Relaxed crystal structures

Zn2InGa2As3Te2 (Imm2), relaxed in r2SCAN+rVV10:
{"group": "Imm2", "cell": {"a": 4.142, "b": 20.948, "c": 5.936}, "sites": [["In", "2a", 0, 0, 0], ["As", "2b", 0, 0.5, 0.7698], ["Ga", "4d", 0, 0.5938, 0.0143], ["As", "4d", 0, 0.1015, 0.7388], ["Zn", "4d", 0, 0.194, 0.9801], ["Te", "4d", 0, 0.6974, 0.7512]]}

Mg2In3As3Te2 (Imm2), relaxed in r2SCAN+rVV10:
{"group": "Imm2", "cell": {"a": 4.361, "b": 22.22, "c": 6.201}, "sites": [["In", "2a", 0, 0, 0], ["As", "2b", 0, 0.5, 0.7451], ["In", "4d", 0, 0.59, 0.0206], ["As", "4d", 0, 0.0974, 0.7572], ["Mg", "4d", 0, 0.1933, 0.9923], ["Te", "4d", 0, 0.6977, 0.7663]]}

Zn2InGa2As3Te2 (C2), relaxed in r2SCAN+rVV10:
{"group": "C2", "cell": {"a": 13.068, "b": 5.915, "c": 9.334, "beta": 134.51}, "sites": [["In", "2a", 0, 0.978, 0], ["As", "2b", 0, 0.7625, 0.5], ["Te", "4c", 0.1027, 0.2874, 0.8939], ["As", "4c", 0.2126, 0.7544, 0.3215], ["Zn", "4c", 0.1866, 0.013, 0.7656], ["Ga", "4c", 0.386, 0.0376, 0.5745]]}

Zn2In2GaAs3Te2 (C2), relaxed in r2SCAN+rVV10:
{"group": "C2", "cell": {"a": 13.413, "b": 6.007, "c": 9.511, "beta": 135.27}, "sites": [["Ga", "2a", 0, 0.978, 0], ["As", "2b", 0, 0.7931, 0.5], ["Te", "4c", 0.1043, 0.2519, 0.9084], ["As", "4c", 0.1997, 0.7646, 0.2879], ["Zn", "4c", 0.1955, 0.0136, 0.7796], ["In", "4c", 0.3892, 0.0409, 0.5814]]}

Zn4In3Ga3As6Te4 (P1), relaxed in r2SCAN+rVV10:
{"group": "P1", "cell": {"a": 9.429, "b": 9.389, "c": 5.959, "alpha": 90.15, "beta": 89.99, "gamma": 89.86}, "sites": [["Ga", "1a", 0, 0, 0.978], ["Ga", "1a", 0.5075, 0.4975, 0.4739], ["Ga", "1a", 0.8092, 0.3863, 0.0382], ["In", "1a", 0.1915, 0.6061, 0.0364], ["In", "1a", 0.3092, 0.8869, 0.5383], ["In", "1a", 0.6952, 0.1138, 0.5382], ["Zn", "1a", 0.4205, 0.1955, 0.0097], ["Zn", "1a", 0.5876, 0.8013, 0.0113], ["Zn", "1a", 0.9159, 0.6872, 0.5107], ["Zn", "1a", 0.0791, 0.3034, 0.5113], ["As", "1a", 0.5035, -0.0025, 0.7892], ["As", "1a", 0.9909, 0.4918, 0.2754], ["As", "1a", 0.9088, 0.2069, 0.7784], ["As", "1a", 0.0877, 0.7984, 0.7609], ["As", "1a", 0.4132, 0.6962, 0.2617], ["As", "1a", 0.6013, 0.3027, 0.249], ["Te", "1a", 0.1987, 0.104, 0.2512], ["Te", "1a", 0.8061, 0.8935, 0.2562], ["Te", "1a", 0.7025, 0.5923, 0.7639], ["Te", "1a", 0.3059, 0.3928, 0.7412]]}

Zn2In2GaAs3Te2 (P1), relaxed in r2SCAN+rVV10:
{"group": "P1", "cell": {"a": 7.317, "b": 7.377, "c": 6, "alpha": 65.76, "beta": 65.63, "gamma": 80.2}, "sites": [["Zn", "1a", 0.1983, 0.6578, 0.5236], ["Zn", "1a", 0.4122, 0.1967, 0.15], ["In", "1a", 0, 0, 0.978], ["In", "1a", 0.7953, 0.4284, 0.3058], ["Ga", "1a", 0.6032, 0.8475, 0.7535], ["As", "1a", 0.3178, 0.9244, 0.0951], ["As", "1a", 0.6834, 0.1096, 0.3114], ["As", "1a", 0.903, 0.7341, 0.8588], ["Te", "1a", 0.1148, 0.3338, 0.4857], ["Te", "1a", 0.4901, 0.5338, 0.714]]}

Zn2InGaSb2Te2 (P1), relaxed in r2SCAN+rVV10:
{"group": "P1", "cell": {"a": 6.2, "b": 6.203, "c": 7.628, "alpha": 66.05, "beta": 114.2, "gamma": 90}, "sites": [["Zn", "1a", 0, 0, 0], ["Zn", "1a", 0.2467, 0.2455, 0.5003], ["In", "1a", 0.4738, 0.5009, 0.9994], ["Ga", "1a", 0.7448, 0.7723, 0.4991], ["Sb", "1a", 0.1038, 0.9031, 0.7405], ["Sb", "1a", 0.3542, 0.11, 0.2591], ["Te", "1a", 0.6273, 0.3775, 0.7404], ["Te", "1a", 0.8801, 0.6344, 0.2589]]}

Zn3In3GaAs4Te3 (R3), relaxed in r2SCAN+rVV10:
{"group": "R3", "cell": {"a": 11.247, "c": 10.419}, "sites": [["Ga", "3a", 0, 0, 0], ["As", "3a", 0, 0, 0.2394], ["Zn", "9b", 0.4091, 0.1271, 0.0305], ["In", "9b", 0.5777, 0.8421, 0.997], ["As", "9b", 0.4452, 0.1405, 0.2607], ["Te", "9b", 0.5613, 0.8475, 0.2689]]}

Zn4In3Ga3As6Te4 (P1), relaxed in r2SCAN+rVV10:
{"group": "P1", "cell": {"a": 7.265, "b": 7.265, "c": 11.17, "alpha": 96.22, "beta": 71.04, "gamma": 109.4}, "sites": [["In", "1a", 0, 0, 0], ["In", "1a", 0.4167, 0.9932, 0.181], ["In", "1a", 0.101, 0.4935, 0.8127], ["Ga", "1a", 0.5008, 0.5017, -0.0044], ["Ga", "1a", 0.9105, 0.492, 0.1872], ["Ga", "1a", 0.603, 0.996, 0.8094], ["As", "1a", 0.3909, 0.1403, 0.9853], ["As", "1a", 0.8551, 0.6159, 0.01], ["As", "1a", 0.2716, 0.6094, 0.1857], ["As", "1a", 0.7844, 0.137, 0.2039], ["As", "1a", 0.4892, 0.6359, 0.805], ["As", "1a", 0.9645, 0.1134, 0.7963], ["Zn", "1a", 0.3038, 0.5077, 0.375], ["Zn", "1a", 0.7966, 0.0097, 0.3901], ["Zn", "1a", 0.6863, 0.5124, 0.6132], ["Zn", "1a", 0.185, 0.0061, 0.612], ["Te", "1a", 0.1719, 0.1277, 0.4018], ["Te", "1a", 0.6779, 0.6251, 0.3953], ["Te", "1a", 0.0801, 0.627, 0.5892], ["Te", "1a", 0.5721, 0.1259, 0.6039]]}

Zn4In3Ga3As6Te4 (Pc), relaxed in r2SCAN+rVV10:
{"group": "Pc", "cell": {"a": 7.261, "b": 21.135, "c": 7.255, "beta": 109.23}, "sites": [["Zn", "2a", 0, 0.0495, 0], ["Zn", "2a", 0.0081, 0.1592, 0.4944], ["Zn", "2a", 0.5024, 0.0518, 0.4994], ["Zn", "2a", 0.5073, 0.1615, 0.9915], ["In", "2a", 0.498, 0.452, 0.5033], ["In", "2a", 0.9915, 0.2621, 0.0097], ["In", "2a", 0.9982, 0.3539, 0.5028], ["Ga", "2a", 0.4906, 0.2604, 0.5073], ["Ga", "2a", 0.4995, 0.3518, 0.0019], ["Ga", "2a", 0.9988, 0.4518, 0.0018], ["As", "2a", 0.1119, 0.4561, 0.3626], ["As", "2a", 0.1358, 0.2522, 0.3892], ["As", "2a", 0.1391, 0.3599, 0.8873], ["As", "2a", 0.6081, 0.2572, 0.8674], ["As", "2a", 0.613, 0.3493, 0.3638], ["As", "2a", 0.6379, 0.4453, 0.8897], ["Te", "2a", 0.1227, 0.0529, 0.3781], ["Te", "2a", 0.1261, 0.1515, 0.8746], ["Te", "2a", 0.6217, 0.053, 0.8798], ["Te", "2a", 0.6246, 0.1567, 0.3772]]}
